Relaxed surfaces of Ta7SSe2 (P4/nmm)

Miller indices refer to the conventional cell with roughly a = 3.3 Å, c = 32.7 Å. A slab's termination, or an adsorbate's site, needn't be the most stable one. Unless it was free, the lattice is the bulk crystal's, which may come from another functional.

A (001) slab (2 S, 4 Se and 14 Ta atoms), relaxed in r2SCAN+rVV10:
20
Lattice="3.338 0 0 0 3.338 0 0 0 44.7295" pbc="T T F"
Se 2.503 2.503 7.45
Ta 0.834 0.834 8.701
Ta 2.503 2.503 10.325
Ta 0.834 0.834 11.93
Ta 2.503 2.503 13.537
Ta 0.834 0.834 15.184
Se 2.503 2.503 16.409
S 0.834 0.834 18.957
Ta 2.503 2.503 19.907
Ta 0.834 0.834 21.602
Ta 2.503 2.503 23.128
Ta 0.834 0.834 24.822
S 2.503 2.503 25.773
Se 0.834 0.834 28.321
Ta 2.503 2.503 29.545
Ta 0.834 0.834 31.193
Ta 2.503 2.503 32.8
Ta 0.834 0.834 34.405
Ta 2.503 2.503 36.028
Se 0.834 0.834 37.279

A (111) slab (10 S, 20 Se and 70 Ta atoms), relaxed in r2SCAN+rVV10:
100
Lattice="4.7206 0 0 2.3603 32.6935 0 0 0 26.4701" pbc="T T F"
Se 4.721 18.12 6.976
Se 4.721 26.232 7.643
Ta 2.36 19.056 7.658
Ta 4.721 20.631 7.777
Ta 2.36 22.111 8.021
Ta 4.721 23.613 8.029
S 2.36 29.342 8.068
Ta 2.36 25.19 8.176
S 2.36 2.896 8.527
Ta 4.721 30.073 8.545
Se 4.721 6.109 8.578
Ta 2.36 31.763 8.575
Ta 2.36 0.425 8.674
Ta 4.721 2.097 8.892
Se 4.721 14.223 9.2
Ta 2.36 7.052 9.27
Ta 4.721 8.633 9.371
Ta 2.36 10.114 9.606
Ta 4.721 11.618 9.606
Ta 2.36 13.199 9.734
Se 2.36 17.35 9.657
Ta 4.721 18.586 9.793
Ta 2.36 20.263 10.052
Ta 4.721 21.913 10.242
Ta 2.36 23.568 10.334
Ta 4.721 25.296 10.34
Se 2.36 26.541 10.404
S 4.721 28.801 10.645
Ta 2.36 29.74 10.692
Ta 4.721 31.472 10.876
Ta 4.721 0.372 10.994
Ta 2.36 2.11 11.061
S 4.721 3.05 11.153
Se 2.36 5.354 11.251
Ta 4.721 6.592 11.39
Ta 2.36 8.298 11.656
Ta 4.721 9.95 11.83
Ta 2.36 11.605 11.907
Ta 4.721 13.305 11.924
Se 2.36 14.519 11.988
Se 4.721 17.16 12.057
Ta 2.36 18.33 12.164
Ta 4.721 20.029 12.302
Ta 2.36 21.718 12.439
Ta 4.721 23.422 12.577
Ta 2.36 25.147 12.713
Se 4.721 26.296 12.808
S 2.36 28.679 12.987
Ta 4.721 29.598 13.052
Ta 2.36 31.313 13.177
Ta 2.36 0.187 13.293
Ta 4.721 1.903 13.418
S 2.36 2.822 13.483
Se 4.721 5.205 13.662
Ta 2.36 6.353 13.757
Ta 4.721 8.079 13.893
Ta 2.36 9.783 14.031
Ta 4.721 11.472 14.168
Ta 2.36 13.171 14.306
Se 4.721 14.34 14.413
Se 2.36 16.981 14.482
Ta 4.721 18.196 14.546
Ta 2.36 19.896 14.563
Ta 4.721 21.551 14.64
Ta 2.36 23.202 14.814
Ta 4.721 24.908 15.08
Se 2.36 26.146 15.219
S 4.721 28.451 15.317
Ta 2.36 29.391 15.409
Ta 4.721 31.129 15.476
Ta 4.721 0.029 15.594
Ta 2.36 1.761 15.778
S 4.721 2.699 15.826
Se 2.36 4.96 16.066
Ta 4.721 6.205 16.13
Ta 2.36 7.932 16.136
Ta 4.721 9.588 16.228
Ta 2.36 11.238 16.419
Ta 4.721 12.914 16.678
Ta 2.36 18.301 16.736
Se 2.36 14.151 16.813
Ta 4.721 19.882 16.864
Ta 2.36 21.386 16.864
Ta 4.721 22.868 17.099
Ta 2.36 24.449 17.2
Se 4.721 17.278 17.27
Ta 4.721 29.404 17.578
Ta 2.36 31.075 17.797
Ta 4.721 1.427 17.925
Se 4.721 25.392 17.892
S 2.36 28.604 17.943
Ta 4.721 32.432 17.895
Ta 2.36 6.311 18.294
S 2.36 2.158 18.402
Ta 4.721 7.887 18.442
Ta 2.36 9.389 18.449
Ta 4.721 10.87 18.693
Se 4.721 5.268 18.827
Ta 2.36 12.445 18.812
Se 4.721 13.38 19.494

A (110) slab (10 S, 20 Se and 70 Ta atoms), relaxed in r2SCAN+rVV10:
100
Lattice="4.7206 0 0 0 32.6081 0 0 0 24.3412" pbc="T T F"
Se 0 6.317 7.028
Se 0 14.463 7.013
Se 2.36 18.145 7.013
Se 2.36 26.291 7.028
S 2.36 3.134 7.222
S 0 29.474 7.222
Ta 2.36 0.68 7.547
Ta 0 31.928 7.547
Ta 0 2.365 7.643
Ta 2.36 7.313 7.643
Ta 0 8.896 7.621
Ta 0 11.892 7.612
Ta 2.36 13.475 7.617
Ta 0 19.134 7.617
Ta 2.36 20.716 7.612
Ta 2.36 23.713 7.621
Ta 0 25.295 7.643
Ta 2.36 30.243 7.643
Ta 2.36 10.394 7.734
Ta 0 22.215 7.734
Se 2.36 14.989 9.745
Se 0 17.619 9.745
Ta 2.36 2.538 9.806
S 0 3.482 9.829
Se 2.36 5.781 9.756
Ta 0 7.027 9.79
Ta 0 13.766 9.781
Ta 2.36 18.842 9.781
Ta 2.36 25.581 9.79
Se 0 26.827 9.756
S 2.36 29.126 9.829
Ta 0 30.07 9.806
Ta 0 0.799 9.864
Ta 2.36 8.75 9.923
Ta 2.36 12.065 9.908
Ta 0 20.543 9.908
Ta 0 23.858 9.923
Ta 2.36 31.809 9.864
Ta 0 10.408 9.963
Ta 2.36 22.2 9.963
Ta 2.36 0.786 12.171
Ta 0 2.505 12.171
S 2.36 3.428 12.171
Se 0 5.83 12.171
Ta 2.36 6.982 12.171
Ta 0 8.712 12.171
Ta 2.36 10.421 12.171
Ta 0 12.113 12.171
Ta 2.36 13.82 12.171
Se 0 14.978 12.171
Se 2.36 17.63 12.171
Ta 0 18.789 12.171
Ta 2.36 20.495 12.171
Ta 0 22.187 12.171
Ta 2.36 23.897 12.171
Ta 0 25.626 12.171
Se 2.36 26.778 12.171
S 0 29.18 12.171
Ta 2.36 30.103 12.171
Ta 0 31.822 12.171
Ta 2.36 8.75 14.418
Ta 0 10.408 14.378
Ta 2.36 12.065 14.433
Ta 0 20.543 14.433
Ta 2.36 22.2 14.378
Ta 0 23.858 14.418
Ta 0 0.799 14.477
Ta 2.36 2.538 14.535
S 0 3.482 14.512
S 2.36 29.126 14.512
Ta 0 30.07 14.535
Ta 2.36 31.809 14.477
Se 2.36 5.781 14.585
Ta 0 7.027 14.551
Ta 0 13.766 14.56
Se 2.36 14.989 14.596
Se 0 17.619 14.596
Ta 2.36 18.842 14.56
Ta 2.36 25.581 14.551
Se 0 26.827 14.585
Ta 2.36 10.394 16.607
Ta 0 22.215 16.607
Ta 0 2.365 16.698
Ta 2.36 7.313 16.698
Ta 0 8.896 16.72
Ta 0 11.892 16.729
Ta 2.36 13.475 16.724
Ta 0 19.134 16.724
Ta 2.36 20.716 16.729
Ta 2.36 23.713 16.72
Ta 0 25.295 16.698
Ta 2.36 30.243 16.698
Ta 2.36 0.68 16.794
Ta 0 31.928 16.794
S 2.36 3.134 17.119
S 0 29.474 17.119
Se 0 6.317 17.313
Se 0 14.463 17.328
Se 2.36 18.145 17.328
Se 2.36 26.291 17.313

A (113) slab (10 S, 20 Se and 70 Ta atoms), relaxed in r2SCAN+rVV10 with the first 36 atoms held:
100
Lattice="4.7206 0 0 2.3603 33.3681 0 0 0 26.2071" pbc="T T F"
Ta 2.36 10.523 11.047
Ta 2.36 22.478 11.228
Ta 4.721 0.646 11.318
Ta 4.721 12.119 11.394
S 2.36 1.58 11.521
Ta 4.721 24.086 11.577
Se 2.36 13.323 11.655
Se 2.36 25.284 11.837
Se 4.721 4.077 12.063
Se 4.721 16.038 12.245
Ta 2.36 5.276 12.323
S 4.721 27.781 12.38
Ta 2.36 17.242 12.506
Ta 2.36 28.715 12.583
Ta 4.721 6.883 12.672
Ta 4.721 18.838 12.853
Ta 4.721 30.369 12.942
Ta 2.36 8.453 13.013
Ta 2.36 20.408 13.194
Ta 2.36 31.86 13.265
Ta 4.721 10.022 13.354
Ta 4.721 21.977 13.535
Ta 2.36 0.145 13.624
Ta 2.36 11.618 13.701
S 4.721 1.079 13.827
Ta 2.36 23.585 13.884
Se 4.721 12.822 13.962
Se 4.721 24.783 14.144
Se 2.36 3.576 14.37
Ta 4.721 4.775 14.63
Se 2.36 15.537 14.552
S 2.36 27.28 14.686
Ta 4.721 16.741 14.813
Ta 4.721 28.215 14.889
Ta 2.36 6.382 14.979
Ta 2.36 18.338 15.16
Se 4.721 5.527 7.114
Se 4.721 17.501 7.291
S 4.721 29.037 7.643
Ta 2.36 6.38 7.886
Ta 2.36 18.356 8.057
Ta 4.721 7.948 8.162
Ta 2.36 29.748 8.193
Ta 4.721 19.922 8.334
Ta 4.721 31.409 8.405
Ta 2.36 9.385 8.564
Ta 2.36 21.354 8.741
Ta 2.36 32.729 8.688
Ta 4.721 10.875 8.768
Se 4.721 13.51 8.843
S 4.721 1.826 8.923
Ta 4.721 22.844 8.955
Se 4.721 25.481 9.025
Ta 2.36 0.992 9.143
Ta 2.36 12.428 9.18
Ta 2.36 24.401 9.368
Se 2.36 4.491 9.706
Se 2.36 16.485 9.896
Ta 4.721 5.715 9.962
Ta 4.721 17.693 10.149
S 2.36 28.162 10.106
Ta 4.721 29.156 10.263
Ta 2.36 7.345 10.4
Ta 2.36 19.307 10.574
Ta 2.36 30.811 10.666
Ta 4.721 8.921 10.783
Ta 4.721 20.881 10.961
Ta 4.721 32.353 10.985
Ta 4.721 7.979 15.246
Ta 2.36 29.876 15.222
Ta 4.721 19.939 15.424
Ta 4.721 31.417 15.541
Ta 2.36 9.554 15.633
Ta 2.36 21.515 15.807
Ta 2.36 33.073 15.944
S 2.36 0.698 16.102
Ta 4.721 11.167 16.058
Ta 4.721 23.146 16.245
Se 2.36 12.375 16.311
Se 2.36 24.369 16.502
Ta 2.36 4.46 16.839
Ta 2.36 16.432 17.027
Ta 2.36 27.869 17.064
Se 4.721 3.38 17.182
Ta 4.721 6.016 17.252
S 4.721 27.035 17.285
Se 4.721 15.35 17.364
Ta 4.721 17.985 17.439
Ta 2.36 7.507 17.466
Ta 4.721 29.499 17.519
Ta 2.36 19.476 17.643
Ta 2.36 30.82 17.802
Ta 4.721 8.938 17.873
Ta 4.721 20.913 18.045
Ta 4.721 32.481 18.014
Ta 2.36 10.505 18.15
Ta 2.36 22.48 18.321
S 2.36 33.191 18.564
Se 4.721 11.36 18.916
Se 4.721 23.334 19.093

A (112) slab (10 S, 20 Se and 70 Ta atoms), relaxed in r2SCAN+rVV10 with the first 40 atoms held:
100
Lattice="4.7206 0 0 0 32.9481 0 0 0 27.206" pbc="T T F"
Ta 2.36 32.519 11.376
Se 0 16.665 11.466
Ta 0 1.246 11.619
Ta 2.36 17.884 11.643
S 2.36 2.192 11.756
Ta 0 19.501 11.877
Se 0 4.721 12.122
Ta 2.36 21.09 12.107
Ta 2.36 5.935 12.298
Ta 0 22.68 12.337
Ta 0 7.563 12.533
Ta 2.36 24.308 12.573
Se 0 25.522 12.748
Ta 2.36 9.152 12.763
Ta 0 10.741 12.993
S 2.36 28.051 13.114
Ta 2.36 12.358 13.228
Ta 0 28.997 13.251
Se 0 13.577 13.404
Ta 2.36 30.671 13.494
Ta 0 32.181 13.712
Se 2.36 16.327 13.802
Ta 2.36 0.908 13.955
Ta 0 17.546 13.979
S 0 1.854 14.092
Ta 2.36 19.163 14.213
Ta 0 20.752 14.443
Se 2.36 4.383 14.458
Ta 0 5.597 14.634
Ta 2.36 22.342 14.673
Ta 2.36 7.225 14.869
Ta 0 23.97 14.908
Ta 0 8.814 15.099
Se 2.36 25.183 15.084
Ta 2.36 10.403 15.329
S 0 27.712 15.45
Ta 0 12.02 15.563
Ta 2.36 28.659 15.587
Se 2.36 13.239 15.74
Ta 0 30.333 15.83
Se 0 5.844 7.09
Ta 2.36 6.748 7.805
Ta 0 8.328 7.976
Ta 2.36 9.794 8.296
Se 0 13.93 8.256
S 2.36 28.975 8.304
Ta 0 11.291 8.396
Ta 2.36 12.857 8.674
Se 2.36 17.438 8.78
Ta 0 29.725 8.797
Ta 2.36 31.398 8.878
S 0 2.261 9.143
Ta 0 32.735 9.073
Ta 2.36 1.45 9.417
Ta 0 18.354 9.458
Ta 2.36 19.95 9.575
Se 2.36 4.974 9.74
Ta 0 6.211 9.914
Ta 0 21.414 9.898
Se 2.36 25.547 9.933
Ta 2.36 22.915 10.013
Ta 2.36 7.872 10.248
Ta 0 24.485 10.346
Ta 0 9.476 10.525
Ta 2.36 11.091 10.707
S 0 28.277 10.819
Ta 0 12.764 10.861
Ta 2.36 29.279 10.908
Se 2.36 13.973 11.04
Ta 0 30.958 11.188
Ta 2.36 31.894 16.018
Se 0 15.932 16.166
Ta 0 0.625 16.298
Ta 2.36 17.14 16.345
S 2.36 1.628 16.387
Ta 0 18.813 16.499
Ta 2.36 20.429 16.681
Ta 2.36 5.42 16.86
Ta 0 22.032 16.958
Ta 0 6.99 17.193
Se 0 4.357 17.273
Ta 2.36 8.49 17.308
Ta 2.36 23.694 17.292
Se 0 24.931 17.466
Ta 0 9.955 17.631
Ta 2.36 11.55 17.748
Ta 0 28.454 17.789
S 2.36 27.643 18.063
Ta 2.36 30.118 18.133
Ta 0 31.454 18.328
Ta 2.36 0.179 18.409
Se 0 12.466 18.426
Ta 0 17.048 18.532
Ta 2.36 18.613 18.811
S 0 0.93 18.902
Ta 0 20.111 18.91
Se 2.36 15.974 18.95
Ta 2.36 21.577 19.23
Ta 0 23.157 19.401
Se 2.36 24.061 20.116

A (112) slab (10 S, 20 Se and 70 Ta atoms), relaxed in r2SCAN+rVV10 with the first 42 atoms held:
100
Lattice="4.7206 0 0 0 32.9481 0 0 0 28.5175" pbc="T T F"
Ta 0 31.01 11.814
Ta 2.36 32.519 12.032
Se 0 16.665 12.122
Ta 0 1.246 12.275
Ta 2.36 17.884 12.298
S 2.36 2.192 12.412
Ta 0 19.501 12.532
Se 0 4.721 12.778
Ta 2.36 21.09 12.762
Ta 2.36 5.935 12.953
Ta 0 22.68 12.993
Ta 0 7.563 13.189
Ta 2.36 24.308 13.228
Ta 2.36 9.152 13.419
Se 0 25.522 13.404
Ta 0 10.741 13.649
S 2.36 28.051 13.77
Ta 2.36 12.358 13.883
Ta 0 28.997 13.907
Se 0 13.577 14.06
Ta 2.36 30.671 14.149
Ta 0 32.181 14.368
Se 2.36 16.327 14.458
Ta 2.36 0.908 14.61
Ta 0 17.546 14.634
S 0 1.854 14.747
Ta 2.36 19.163 14.868
Se 2.36 4.383 15.114
Ta 0 20.752 15.098
Ta 0 5.597 15.289
Ta 2.36 22.342 15.329
Ta 2.36 7.225 15.525
Ta 0 23.97 15.564
Se 2.36 25.183 15.74
Ta 0 8.814 15.755
Ta 2.36 10.403 15.985
S 0 27.712 16.106
Ta 0 12.02 16.219
Ta 2.36 28.659 16.243
Se 2.36 13.239 16.396
Ta 0 30.333 16.485
Ta 2.36 31.843 16.704
Se 0 17.853 7.078
Ta 2.36 18.749 7.795
Ta 0 20.329 7.966
Ta 2.36 21.788 8.297
Se 0 25.933 8.27
Ta 0 23.286 8.412
Ta 2.36 24.85 8.696
S 2.36 29.001 8.943
Ta 0 29.727 9.427
Ta 2.36 31.413 9.516
Se 2.36 16.982 9.747
Ta 0 32.751 9.698
S 0 2.28 9.83
Ta 0 18.2 9.924
Ta 2.36 1.444 10.072
Se 2.36 5.475 10.095
Ta 2.36 19.837 10.239
Ta 0 21.438 10.526
Ta 2.36 23.05 10.717
Ta 0 6.406 10.773
Ta 2.36 7.999 10.887
Ta 0 24.741 10.865
Se 2.36 25.961 11.059
Ta 0 9.469 11.208
Se 2.36 13.596 11.243
Ta 2.36 10.966 11.321
S 0 28.337 11.471
Ta 2.36 29.285 11.565
Ta 0 12.532 11.653
Ta 2.36 17.372 16.865
Ta 0 0.619 16.953
S 2.36 1.567 17.046
Ta 0 18.939 17.197
Se 0 16.308 17.274
Ta 2.36 20.436 17.31
Se 0 3.944 17.459
Ta 0 21.906 17.631
Ta 2.36 5.163 17.653
Ta 2.36 23.498 17.744
Ta 0 6.854 17.8
Ta 2.36 8.466 17.992
Ta 0 10.068 18.278
Se 0 24.43 18.423
Ta 0 28.461 18.446
Ta 2.36 11.704 18.594
S 2.36 27.624 18.688
Se 0 12.922 18.77
Ta 2.36 30.102 18.819
Ta 0 31.44 19.002
Ta 2.36 0.178 19.09
S 0 0.903 19.575
Ta 0 5.054 19.822
Ta 2.36 6.619 20.105
Se 2.36 3.972 20.248
Ta 0 8.117 20.22
Ta 2.36 9.575 20.551
Ta 0 11.155 20.723
Se 2.36 12.052 21.44

A (101) slab (8 S, 16 Se and 56 Ta atoms), relaxed in r2SCAN+rVV10:
80
Lattice="3.338 0 0 0 32.7785 0 0 0 28.0428" pbc="T T F"
Ta 2.503 8.559 7.729
Se 0.834 23.498 7.694
Se 2.503 14.174 7.754
Ta 2.503 11.581 8.129
Ta 0.834 30.294 8.142
Ta 0.834 0.163 8.327
S 0.834 2.603 8.552
Ta 2.503 19.008 8.597
Ta 2.503 21.719 8.8
Ta 0.834 6.824 8.963
Ta 2.503 24.819 9.277
S 2.503 28.854 9.407
Ta 0.834 9.895 9.479
Ta 0.834 13.244 9.51
Se 0.834 17.325 9.835
Ta 2.503 31.456 9.93
Ta 2.503 1.87 10.22
Se 2.503 5.3 10.371
Ta 0.834 20.099 10.384
Ta 0.834 23.229 10.667
Se 0.834 26.171 10.805
Ta 2.503 8.128 10.853
Ta 2.503 11.418 11.188
Ta 0.834 29.489 11.257
Se 2.503 14.275 11.353
Ta 0.834 0.031 11.694
Ta 2.503 18.194 11.775
S 0.834 2.671 11.936
Ta 2.503 21.505 12.183
Ta 0.834 6.254 12.295
Ta 2.503 24.825 12.438
Ta 0.834 9.581 12.679
S 2.503 28.399 12.778
Ta 0.834 12.912 12.906
Ta 2.503 31.055 13.126
Se 0.834 16.817 13.299
Ta 2.503 1.58 13.523
Ta 0.834 19.683 13.604
Se 2.503 4.889 13.819
Ta 0.834 22.977 13.928
Ta 2.503 7.762 14.115
Se 0.834 25.85 14.224
Ta 2.503 11.056 14.439
Ta 0.834 29.159 14.52
Se 2.503 13.922 14.743
Ta 0.834 32.463 14.917
Ta 2.503 17.827 15.137
S 0.834 2.34 15.265
Ta 2.503 21.158 15.364
Ta 0.834 5.914 15.605
Ta 2.503 24.485 15.748
Ta 0.834 9.234 15.859
S 2.503 28.068 16.107
Ta 0.834 12.545 16.267
Ta 2.503 30.708 16.349
Se 0.834 16.464 16.689
Ta 2.503 1.25 16.786
Ta 0.834 19.321 16.855
Se 2.503 4.568 17.238
Ta 0.834 22.611 17.19
Ta 2.503 7.51 17.376
Ta 2.503 10.64 17.659
Se 0.834 25.439 17.672
Ta 0.834 28.869 17.823
Ta 0.834 32.062 18.112
Se 2.503 13.414 18.208
Ta 2.503 17.495 18.533
S 0.834 1.885 18.635
Ta 2.503 20.844 18.564
Ta 0.834 5.92 18.766
Ta 2.503 23.915 19.08
Ta 0.834 9.02 19.243
Ta 0.834 11.732 19.446
S 2.503 28.136 19.49
Ta 2.503 30.576 19.716
Ta 2.503 0.445 19.901
Ta 0.834 19.158 19.914
Se 2.503 7.241 20.349
Se 0.834 16.565 20.289
Ta 0.834 22.18 20.313
